Relaxed structures from a DFT study of these cases:
- an O vacancy with added H near the interface of amorphous HfO2 on amorphous InGaZn4O7
- an O vacancy near the interface of amorphous HfO2 on amorphous InGaZn4O7

They can include metastable forms and reference structures, such as a clean host or a free molecule. Learned potentials proposed many of the starting structures, and made any amorphous part.

A periodic cell (Ga11HHf40In11O156Zn44, charge +3), relaxed in r2SCAN:
263
Lattice="11 0 0 0 11 0 0 0 26.5684" pbc="T T T"
O 4.443 8.597 0.055
O 2.963 6.449 0.619
O 10.951 7.142 0.596
In 1.484 2.585 0.821
O 6.78 9.014 0.914
O 9.719 9.53 0.923
Zn 7.318 7.149 1.122
Zn 0.129 10.844 1.063
O 1.894 10.008 1.246
O 6.167 5.577 1.315
Zn 2.867 8.385 1.304
O 5.161 0.007 1.508
Zn 5.852 1.835 1.464
O 1.257 4.522 1.471
In 7.977 10.564 1.59
Zn 4.388 5.962 1.942
O 10.833 1.616 2.017
Zn 3.304 0.087 2.091
Zn 10.143 7.943 2.215
O 7.755 1.488 2.314
O 2.599 1.881 2.458
Zn 5.528 9.208 2.464
O 5.334 3.301 2.606
O 8.87 4.152 2.668
Zn 6.899 4.378 2.69
Ga 9.269 2.39 2.769
O 8.391 7.279 2.808
O 4.249 7.833 2.783
Zn 1.413 5.176 3.243
O 3.393 5.473 3.626
O 7.012 9.985 3.59
Zn 0.949 1.854 3.691
O 0.062 6.504 3.692
In 3.679 3.226 3.768
O 10.233 9.177 3.962
O 3.936 10.555 3.959
In 9.01 5.71 4.121
Zn 5.722 0.216 4.404
Ga 3.638 7.17 4.432
Zn 8.16 8.685 4.426
O 9.904 1.89 4.52
O 1.667 3.523 4.476
O 7.052 4.88 4.622
O 2.156 8.356 4.585
Zn 10.058 10.958 4.712
Ga 0.37 7.937 4.811
O 4.972 2.046 5.048
O 1.235 0.326 5.061
Ga 2.687 10.061 5.148
Zn 6.307 3.36 5.459
O 8.189 7.216 5.692
O 4.862 7.286 5.838
O 9.938 4.927 5.891
Zn 0.938 4.621 5.986
Zn 9.447 3.041 6.105
Zn 6.529 6.14 6.071
O 8.782 10.445 6.095
O 2.139 6.024 6.442
O 5.9 10.811 6.42
Ga 1.115 1.347 6.617
O 10.974 7.926 6.603
Zn 4.605 1.294 6.784
O 7.656 2.426 6.774
O 5.313 4.518 6.867
Zn 5.215 8.967 6.888
O 3.239 9.582 6.877
Ga 7.564 0.509 6.96
O 0.345 2.947 7.016
Zn 3.919 5.789 7.124
In 9.367 6.53 7.337
Zn 10.01 9.529 7.298
O 2.779 1.19 7.417
O 0.094 0.176 7.644
Zn 1.75 7.528 7.665
O 7.531 5.56 8.051
In 6.493 3.682 8.443
Ga 2.533 10.44 8.427
O 6.143 8.349 8.524
O 5.112 2.048 8.559
O 10.624 5.558 8.742
O 9.248 8.37 8.725
O 7.563 0.281 8.778
Zn 0.393 3.782 8.831
O 3.457 6.885 8.758
O 1.439 9.01 8.928
Zn 3.232 2.339 9.139
Ga 0.011 0.879 9.34
Zn 5.615 0.561 9.695
O 1.821 0.816 9.744
O 2.171 3.838 9.706
In 6.65 6.512 9.692
Zn 4.44 8.362 9.729
O 4.016 10.29 9.696
O 10.246 2.463 9.79
In 7.624 9.384 9.855
O 5.242 4.944 10.126
In 10.787 8.856 10.227
O 9.968 10.787 10.33
Zn 8.227 1.391 10.401
In 3.187 5.601 10.382
O 7.248 3.121 10.455
Ga 10.219 5.863 10.482
O 8.378 6.066 10.923
O 6.804 0.001 11.134
O 0.46 7.082 11.075
O 6.117 8.115 11.065
O 3.984 2.026 11.201
In 2.917 0.106 11.407
Zn 5.486 3.378 11.419
O 3.671 7.432 11.549
O 8.911 8.809 11.514
Zn 8.386 4.21 11.647
O 10.454 4.477 11.695
Zn 10.655 2.521 11.753
Zn 2.39 3.046 11.779
O 1.405 9.848 12.005
Zn 1.929 7.994 12.124
Zn 9.428 10.554 12.245
O 9.05 1.501 12.337
O 2.405 4.91 12.283
Zn 8.338 7.321 12.573
Ga 5.16 7.742 12.635
H 4.525 0.91 12.826
O 1.162 1.849 12.751
Zn 6.488 10.787 12.984
Zn 0.519 5.479 13.088
O 4.378 10.973 13.059
O 5.264 4.039 13.264
O 6.6 6.918 13.473
O 8.29 4.044 13.581
O 6.578 1.623 13.843
Zn 3.55 4.839 13.829
O 1.404 7.178 13.763
Zn 1.006 10.727 13.775
Ga 8.338 2.228 13.933
O 9.604 6.554 13.906
O 10.176 9.899 13.897
Zn 6.651 5.038 14.085
O 3.19 2.768 14.217
O 7.201 9.564 14.248
Zn 10.696 8.068 14.381
O 4.513 8.224 14.357
O 0.054 4.188 14.602
Hf 5.029 2.41 14.877
Hf 1.304 2.622 14.884
O 2.311 9.739 14.942
Zn 4.251 10.155 15.105
O 9.355 1.459 15.241
Hf 9.386 5.127 15.4
Hf 2.54 7.681 15.4
Hf 8.771 10.333 15.411
O 0.99 0.813 15.466
O 3.138 5.726 15.467
Hf 6.599 7.838 15.509
O 7.408 5.901 15.688
O 4.75 0.818 16.074
O 5.207 3.894 16.113
O 8.181 3.684 16.22
O 0.668 7.876 16.152
O 8.439 8.372 16.187
O 7.509 0.481 16.523
O 10.302 9.95 16.604
O 1.972 3.295 16.665
O 5.651 9.252 16.706
Hf 1.353 10.29 16.883
O 5.472 6.688 16.972
O 9.882 6.011 17.127
Hf 3.448 4.665 17.24
O 2.933 8.787 17.168
Hf 8.752 2.04 17.334
Hf 6.736 4.796 17.486
Hf 10.151 8.024 17.533
Hf 5.891 0.169 17.71
O 2.026 0.753 17.971
O 10.287 3.495 17.954
Hf 4.524 7.973 18.166
O 10.272 1.009 18.262
O 3.039 6.312 18.323
Hf 0.981 2.353 18.466
O 7.366 3.035 18.459
O 5.002 4.376 18.551
O 0.429 9.387 18.634
O 7.801 5.945 18.8
O 8.797 8.745 18.936
O 7.65 0.526 18.962
O 2.491 3.828 19.047
O 4.95 9.87 18.977
O 5.066 1.516 19.122
Hf 9.721 5.122 19.196
O 0.289 6.854 19.29
Hf 9.448 10.682 19.626
O 5.678 7.429 19.811
Hf 4.266 3.229 20.103
Hf 1.898 5.675 20.079
Hf 7.737 7.659 20.278
O 0.836 1.894 20.424
O 0.264 4.456 20.38
Hf 1.143 8.794 20.392
Hf 7.38 2.118 20.47
O 8.845 3.723 20.467
O 2.49 10.315 20.565
Hf 4.437 10.996 20.553
O 2.786 7.563 20.681
O 9.17 1.245 20.884
O 9.118 6.428 20.973
O 5.955 3.513 21.096
O 10.972 10.364 21.056
O 3.485 4.88 21.236
O 6.266 0.537 21.349
O 3.467 1.674 21.258
O 8.431 9.585 21.299
Hf 10.354 2.86 21.519
Hf 4.746 7.431 21.669
Hf 1.686 0.71 21.902
O 4.787 9.486 21.881
O 6.793 8.008 22.132
O 0.047 8.053 22.09
O 1.328 5.914 22.306
O 5.755 5.933 22.6
O 7.675 2.501 22.685
Hf 6.689 10.059 22.653
O 1.519 3.102 22.774
Hf 10.047 6.163 22.752
O 10.875 1.116 22.93
Hf 9.986 9.905 22.855
Hf 6.463 4.102 23.044
O 10.246 4.124 23.104
Hf 2.751 4.542 23.123
O 1.695 9.748 23.074
O 3.647 7.399 23.38
O 8.191 5.482 23.544
Hf 1.63 7.704 23.461
O 4.532 3.506 23.607
O 8.335 10.827 23.612
O 9.013 8.063 23.678
O 2.371 1.008 23.866
Hf 7.1 7.129 24.115
O 5.737 0.645 24.216
Hf 0.512 2.397 24.52
O 6.172 8.962 24.468
Hf 7.732 1.502 24.619
O 0.033 6.763 24.584
O 2.439 5.711 24.775
O 10.773 9.726 24.788
Hf 4.082 1.896 24.866
Zn 9.133 4.104 24.871
O 7.159 3.546 25.009
O 9.546 2.106 25.052
Hf 1.877 10.414 25.107
O 5.638 6.09 25.223
O 2.145 8.383 25.321
Hf 3.937 7.112 25.445
O 2.377 3.01 25.489
O 10.984 4.122 25.695
Hf 9.885 8.146 25.706
O 3.707 0.047 25.787
O 8.175 7.137 25.924
Hf 5.597 10.203 26.04
O 0.831 0.94 26.077
O 7.292 0.418 26.31
Zn 5.926 4.399 26.302
O 5.046 2.645 26.423
Hf 1.081 5.677 26.371

A periodic cell (Ga11HHf40In11O156Zn44, charge +3), relaxed in r2SCAN:
263
Lattice="11 0 0 0 11 0 0 0 26.5684" pbc="T T T"
O 4.44 8.596 0.115
O 10.973 7.123 0.549
O 2.987 6.469 0.636
In 1.493 2.539 0.85
O 6.796 8.988 0.927
O 9.739 9.504 0.883
Zn 0.165 10.809 1.044
Zn 7.338 7.123 1.103
O 6.173 5.563 1.299
Zn 2.882 8.379 1.382
O 1.901 9.988 1.377
Zn 5.879 1.816 1.477
O 1.308 4.5 1.493
O 5.171 10.993 1.516
In 8.008 10.54 1.576
O 10.861 1.593 2.016
Zn 4.42 5.998 1.97
Zn 3.325 0.074 2.157
Zn 10.176 7.932 2.178
O 7.796 1.474 2.269
O 2.618 1.872 2.496
Zn 5.542 9.188 2.489
O 5.373 3.274 2.62
O 8.893 4.154 2.647
Ga 9.294 2.39 2.74
Zn 6.92 4.38 2.675
O 8.422 7.272 2.78
O 4.256 7.829 2.859
Zn 1.442 5.188 3.254
O 3.425 5.461 3.626
O 7.027 9.998 3.595
Zn 0.962 1.864 3.72
O 0.092 6.544 3.663
In 3.703 3.233 3.772
O 10.217 9.206 3.948
O 3.96 10.583 4.026
In 9.047 5.715 4.103
Zn 5.749 0.217 4.449
Zn 8.178 8.675 4.374
O 9.914 1.917 4.499
O 1.689 3.541 4.484
Ga 3.589 7.135 4.519
O 7.088 4.899 4.607
O 2.153 8.406 4.578
Zn 10.057 10.985 4.704
Ga 0.371 7.983 4.795
O 1.234 0.343 5.105
O 4.997 2.063 5.069
Ga 2.692 10.083 5.191
Zn 6.329 3.385 5.436
O 8.218 7.239 5.667
O 9.992 4.977 5.881
O 4.894 7.323 5.859
Zn 1.006 4.678 5.985
Zn 6.543 6.173 6.043
Zn 9.486 3.082 6.082
O 8.823 10.521 6.133
O 2.239 6.139 6.282
O 5.915 10.848 6.475
O 0.015 7.988 6.604
Ga 1.131 1.367 6.66
Zn 4.616 1.359 6.815
O 7.687 2.473 6.778
O 5.329 4.54 6.837
Zn 5.22 8.994 6.899
O 3.201 9.551 6.934
Ga 7.588 0.56 6.986
O 0.354 2.981 6.978
Zn 3.935 5.791 7.16
In 9.388 6.59 7.318
Zn 10.052 9.593 7.312
O 2.797 1.186 7.458
Zn 1.873 7.693 7.57
O 0.14 0.217 7.732
O 7.534 5.62 8.025
In 6.527 3.73 8.405
Ga 2.557 10.497 8.513
O 5.134 2.114 8.578
O 6.16 8.409 8.554
O 3.466 6.951 8.726
O 9.251 8.443 8.728
O 7.594 0.338 8.815
Zn 0.376 3.849 8.779
O 10.57 5.608 8.751
O 1.469 9.056 8.987
Zn 3.203 2.417 9.183
O 2.235 4.05 9.273
Ga 0.104 0.925 9.432
Zn 5.671 0.617 9.664
In 6.65 6.578 9.666
Zn 4.426 8.387 9.743
O 4.088 10.334 9.733
O 10.281 2.51 9.795
O 1.898 0.857 9.854
In 7.613 9.44 9.878
O 5.242 5.027 10.08
In 10.773 8.915 10.217
In 3.141 5.601 10.319
Zn 8.279 1.453 10.411
O 10.013 10.864 10.41
O 7.255 3.167 10.455
Ga 10.192 5.945 10.484
O 8.348 6.142 10.916
O 3.92 2.184 11.133
O 0.422 7.159 11.109
O 6.087 8.182 11.106
O 6.795 0.091 11.19
Zn 5.429 3.468 11.289
In 3.167 0.174 11.524
O 3.639 7.393 11.537
O 8.875 8.883 11.524
Zn 8.36 4.291 11.637
Zn 10.638 2.609 11.742
O 10.424 4.552 11.69
Zn 1.931 8.07 12.122
O 1.58 9.949 12.062
Zn 2.467 2.904 12.186
O 2.393 4.842 12.208
Zn 9.377 10.628 12.284
O 9.042 1.584 12.418
Zn 8.244 7.397 12.573
Ga 5.111 7.687 12.629
O 0.972 1.871 12.897
H 6.687 1.945 12.926
Zn 0.573 5.481 13.045
Zn 6.298 10.624 12.969
O 5.186 3.872 13.212
O 4.43 0.256 13.265
O 6.509 6.797 13.437
O 8.253 4.116 13.561
O 1.436 7.155 13.734
Zn 3.503 4.812 13.802
Zn 1.017 10.743 13.783
O 6.747 1.687 13.861
O 9.511 6.671 13.901
O 10.166 9.912 13.908
Ga 8.572 2.373 14.085
Zn 6.523 4.924 14.08
O 7.168 9.461 14.199
O 2.951 2.811 14.257
Zn 10.759 8.062 14.345
O 4.515 8.207 14.38
O 10.989 4.32 14.593
Hf 4.798 2.23 14.726
O 2.224 9.608 14.948
Zn 4.094 10.173 14.905
Hf 0.977 2.568 14.976
O 9.787 1.772 15.3
Hf 9.312 5.231 15.337
O 3.098 5.649 15.436
Hf 2.525 7.607 15.448
Hf 8.758 10.109 15.422
O 1.134 0.712 15.539
Hf 6.512 7.757 15.497
O 7.288 5.828 15.667
O 4.782 0.706 16.037
O 5.084 3.703 16.006
O 8.422 8.257 16.141
O 8.197 3.645 16.152
O 0.658 7.699 16.157
O 7.641 0.525 16.331
O 10.334 9.829 16.599
O 1.822 3.248 16.707
O 5.809 9.161 16.82
O 5.341 6.627 16.913
Hf 1.377 10.244 16.942
O 9.785 5.938 17.14
Hf 3.35 4.593 17.195
O 2.937 8.764 17.179
Hf 8.822 2.027 17.307
Hf 6.669 4.688 17.413
Hf 5.947 0.1 17.644
Hf 10.199 7.904 17.568
O 2.063 0.691 18.067
O 10.264 3.445 18.115
O 10.322 0.923 18.221
Hf 4.507 7.931 18.178
O 2.979 6.25 18.275
O 7.343 2.945 18.364
Hf 0.97 2.275 18.503
O 4.924 4.277 18.464
O 7.688 5.813 18.74
O 0.425 9.312 18.688
O 7.669 0.419 18.822
O 8.777 8.674 18.875
O 4.879 9.893 18.923
O 5.18 1.498 19.148
O 2.369 3.825 19.108
Hf 9.586 5.092 19.211
O 0.228 6.739 19.202
Hf 9.45 10.581 19.577
O 5.668 7.431 19.806
Hf 4.242 3.241 20.092
Hf 1.838 5.666 20.089
Hf 7.279 2.032 20.348
Hf 7.702 7.709 20.301
O 8.69 3.675 20.45
O 0.721 2.007 20.495
Hf 1.177 8.84 20.462
Hf 4.434 10.991 20.518
O 2.789 7.553 20.587
O 2.472 10.356 20.561
O 0.008 4.656 20.724
O 9.07 1.16 20.776
O 9.022 6.416 20.928
O 5.937 3.444 21.086
O 10.943 10.387 21.06
O 3.423 1.686 21.167
O 3.55 4.938 21.168
O 8.423 9.53 21.234
O 6.252 0.504 21.354
Hf 10.11 2.758 21.568
Hf 4.736 7.403 21.668
Hf 1.657 0.758 21.877
O 4.749 9.472 21.86
O 0.009 7.988 22.046
O 6.752 8.021 22.148
O 1.432 5.933 22.301
Hf 10.223 5.917 22.506
O 7.839 2.513 22.637
O 5.786 5.897 22.582
Hf 6.616 10.068 22.73
O 10.881 1.167 22.933
O 1.737 3.193 22.908
Hf 9.943 9.873 22.858
Hf 6.575 4.085 22.979
O 1.671 9.713 22.988
Hf 2.944 4.637 23.134
O 10.326 3.96 23.204
O 3.608 7.305 23.346
O 8.299 5.494 23.442
Hf 1.575 7.694 23.48
O 8.329 10.893 23.527
O 4.646 3.491 23.617
O 2.414 0.98 23.802
O 8.892 8.262 23.757
Hf 7.147 7.096 24.09
O 5.764 0.591 24.185
Hf 0.561 2.46 24.508
O 10.974 6.721 24.473
O 6.088 8.897 24.491
Hf 7.784 1.505 24.644
O 10.819 9.687 24.745
O 2.464 5.691 24.825
Hf 4.104 1.895 24.864
Zn 9.172 4.137 24.915
O 7.221 3.575 24.96
Hf 1.888 10.427 25.036
O 9.576 2.091 25.092
O 5.639 6.094 25.208
O 2.181 8.403 25.29
Hf 3.954 7.143 25.454
O 2.434 2.934 25.572
O 0.018 4.103 25.746
Hf 9.876 8.114 25.653
O 3.714 0.034 25.763
O 8.2 7.042 25.907
O 0.853 0.902 26.048
Hf 5.594 10.18 26.064
O 7.326 0.361 26.278
Zn 5.948 4.402 26.26
O 5.16 2.601 26.383
Hf 1.121 5.651 26.412

A periodic cell (Ga11HHf40In11O156Zn44, charge +1), relaxed in r2SCAN:
263
Lattice="11 0 0 0 11 0 0 0 26.5684" pbc="T T T"
O 4.395 8.618 0.122
O 10.949 7.118 0.545
O 2.959 6.471 0.644
In 1.473 2.515 0.858
O 6.772 8.975 0.915
O 9.716 9.496 0.876
Zn 7.332 7.113 1.106
Zn 0.151 10.79 1.053
O 6.172 5.55 1.316
Zn 5.893 1.801 1.439
Zn 2.861 8.369 1.425
O 1.869 9.973 1.445
O 1.286 4.481 1.475
O 5.17 10.983 1.525
In 7.986 10.518 1.581
O 10.853 1.572 2.03
Zn 4.417 6.008 1.962
Zn 3.325 0.056 2.156
Zn 10.161 7.919 2.174
O 7.79 1.444 2.311
O 2.62 1.851 2.487
Zn 5.532 9.149 2.502
O 5.391 3.243 2.6
O 8.895 4.124 2.671
Zn 6.92 4.365 2.695
Ga 9.292 2.359 2.775
O 8.416 7.248 2.781
O 4.231 7.805 2.855
Zn 1.456 5.175 3.224
O 3.438 5.423 3.607
O 7.042 9.957 3.587
Zn 0.973 1.828 3.725
In 3.72 3.213 3.748
O 0.1 6.512 3.65
O 10.236 9.177 3.923
O 3.987 10.569 4.015
In 9.044 5.697 4.119
Zn 5.783 0.238 4.392
O 1.702 3.522 4.441
Zn 8.186 8.65 4.413
O 9.935 1.872 4.52
O 7.092 4.865 4.628
Ga 3.62 7.059 4.571
O 2.18 8.35 4.572
Zn 10.097 10.938 4.732
Ga 0.391 7.959 4.768
O 1.259 0.294 5.101
O 5.008 2.055 5.051
Ga 2.726 10.029 5.171
Zn 6.348 3.355 5.467
O 8.269 7.188 5.668
O 5.04 7.378 5.694
Zn 1.034 4.673 5.92
O 10.039 4.947 5.866
Zn 9.542 3.056 6.108
Zn 6.519 6.14 6.079
O 8.896 10.421 6.165
O 2.35 6.075 6.281
O 6 10.855 6.401
O 0.083 7.934 6.578
Ga 1.173 1.337 6.654
Zn 5.357 8.989 6.709
Zn 4.66 1.3 6.791
O 7.751 2.411 6.775
O 0.439 2.976 6.93
O 5.346 4.499 6.879
O 3.277 9.492 6.891
Ga 7.669 0.497 6.989
In 9.47 6.56 7.318
O 2.841 1.132 7.43
Zn 10.194 9.553 7.378
Zn 3.7 5.289 7.456
Zn 1.965 7.646 7.552
O 0.137 0.262 7.742
O 7.649 5.487 7.959
O 6.349 8.341 8.294
In 6.585 3.626 8.401
O 5.212 2.012 8.544
Ga 2.645 10.444 8.475
Zn 0.625 3.875 8.71
O 10.704 5.579 8.736
O 7.657 0.257 8.824
O 3.482 6.89 8.822
O 9.399 8.379 8.766
O 2.589 4.127 8.903
O 1.466 9.06 8.881
Zn 3.297 2.336 9.221
Zn 4.64 8.343 9.381
Ga 0.237 0.906 9.47
In 6.752 6.433 9.565
O 4.2 10.238 9.604
Zn 5.737 0.544 9.672
O 10.66 2.582 9.807
In 7.686 9.315 9.789
O 2.042 0.754 9.869
O 5.326 4.894 10.008
In 10.922 8.933 10.329
O 7.344 3.107 10.428
In 3.262 5.518 10.417
O 10.091 10.881 10.432
Zn 8.257 1.35 10.477
Ga 10.288 5.912 10.47
O 6.074 7.98 10.786
O 8.434 6.115 10.875
O 4.033 2.091 11.103
O 0.527 7.112 11.114
O 6.82 0.044 11.24
Zn 5.523 3.406 11.324
O 8.886 8.866 11.506
In 3.339 10.93 11.531
Zn 8.419 4.261 11.615
O 10.425 4.535 11.715
Zn 10.776 2.611 11.757
O 1.61 9.772 11.97
O 2.263 4.625 12.1
O 3.732 6.833 12.108
Zn 2.082 7.922 12.197
Zn 2.655 2.728 12.297
Zn 9.304 10.624 12.268
O 9.094 1.631 12.351
Zn 8.262 7.365 12.546
Ga 5.131 8.033 12.485
Zn 5.966 10.302 12.85
H 6.657 1.513 12.888
O 1.041 1.757 12.927
Zn 0.528 5.464 13.087
O 5.146 3.984 13.177
O 4.33 0.485 13.393
O 6.483 7.033 13.406
O 8.208 4.174 13.549
Zn 3.539 5.203 13.531
Zn 1.007 10.788 13.692
O 6.722 1.729 13.835
O 1.387 7.123 13.813
O 9.553 6.675 13.872
O 10.158 9.97 13.881
Ga 8.505 2.405 13.979
Zn 6.482 5.108 13.956
O 2.991 2.873 14.296
O 7.099 9.616 14.293
Zn 10.736 8.13 14.355
O 10.908 4.228 14.609
Hf 4.837 2.272 14.721
O 4.458 8.27 14.794
O 2.155 9.688 14.918
Zn 4.056 10.247 14.944
Hf 1.105 2.622 14.969
O 9.479 1.576 15.261
Hf 9.278 5.271 15.337
O 3.106 5.689 15.368
Hf 8.709 10.323 15.377
Hf 2.553 7.666 15.482
Hf 6.48 7.856 15.507
O 1.011 0.801 15.573
O 7.265 5.905 15.606
O 5.119 3.767 16.023
O 4.734 0.778 16.105
O 8.44 8.361 16.098
O 8.194 3.732 16.192
O 0.628 7.94 16.196
O 7.512 0.557 16.46
O 10.215 9.998 16.634
O 1.854 3.296 16.732
Hf 1.285 10.266 16.897
O 5.373 6.609 16.999
O 5.867 9.16 16.986
Hf 3.379 4.644 17.126
O 9.797 6.032 17.113
O 2.895 8.827 17.222
Hf 8.736 2.074 17.292
Hf 6.624 4.756 17.387
Hf 10.064 8.037 17.488
Hf 5.88 0.125 17.693
O 1.959 0.706 18.069
O 10.261 3.53 18.077
O 2.938 6.273 18.228
Hf 4.487 7.975 18.188
O 10.21 1.038 18.29
O 7.277 2.969 18.37
Hf 0.93 2.318 18.501
O 4.894 4.308 18.479
O 7.694 5.864 18.74
O 0.295 9.402 18.68
O 7.581 0.422 18.928
O 8.705 8.716 18.9
O 4.786 9.916 18.984
O 2.338 3.842 19.14
O 5.12 1.525 19.205
Hf 9.58 5.135 19.192
O 0.248 6.834 19.278
Hf 9.396 10.624 19.58
O 5.629 7.439 19.825
Hf 4.2 3.26 20.079
Hf 1.83 5.697 20.059
Hf 7.66 7.708 20.295
Hf 7.237 2.047 20.36
O 8.673 3.684 20.421
Hf 1.09 8.81 20.397
O 0.677 2.02 20.502
Hf 4.374 0.006 20.566
O 2.762 7.58 20.572
O 2.412 10.339 20.567
O 10.98 4.684 20.72
O 9.02 1.163 20.841
O 8.994 6.432 20.933
O 5.896 3.466 21.102
O 10.901 10.382 21.067
O 3.353 1.704 21.183
O 3.543 4.994 21.17
O 8.37 9.545 21.273
O 6.198 0.527 21.402
Hf 10.072 2.771 21.558
Hf 4.689 7.413 21.671
Hf 1.603 0.743 21.861
O 4.71 9.477 21.897
O 10.965 8.014 22.053
O 6.712 8.014 22.152
O 1.401 5.965 22.299
Hf 10.211 5.921 22.481
O 5.731 5.912 22.623
O 7.801 2.538 22.655
Hf 6.6 10.062 22.722
O 10.849 1.178 22.942
O 1.712 3.251 22.943
Hf 9.893 9.891 22.854
Hf 6.532 4.098 22.984
O 1.65 9.738 23.013
Hf 2.931 4.683 23.125
O 10.291 3.969 23.196
O 8.263 5.506 23.435
O 3.562 7.312 23.355
Hf 1.533 7.725 23.473
O 4.611 3.504 23.631
O 8.289 10.908 23.556
O 2.372 1.006 23.799
O 8.839 8.284 23.775
Hf 7.108 7.1 24.095
O 5.723 0.607 24.218
Hf 0.533 2.478 24.503
O 10.944 6.732 24.466
O 6.058 8.907 24.5
Hf 7.745 1.525 24.652
O 10.784 9.687 24.74
O 2.442 5.693 24.838
Hf 4.064 1.904 24.861
Zn 9.135 4.159 24.899
O 7.184 3.596 24.973
Hf 1.85 10.44 25.024
O 9.539 2.109 25.094
O 5.6 6.118 25.241
O 2.14 8.416 25.296
Hf 3.91 7.162 25.464
O 2.394 2.931 25.593
Hf 9.848 8.112 25.645
O 10.976 4.121 25.733
O 3.67 0.045 25.776
O 8.182 7.02 25.908
O 0.812 0.895 26.053
Hf 5.56 10.192 26.064
O 7.287 0.392 26.308
Zn 5.912 4.412 26.27
O 5.12 2.612 26.383
Hf 1.093 5.646 26.406
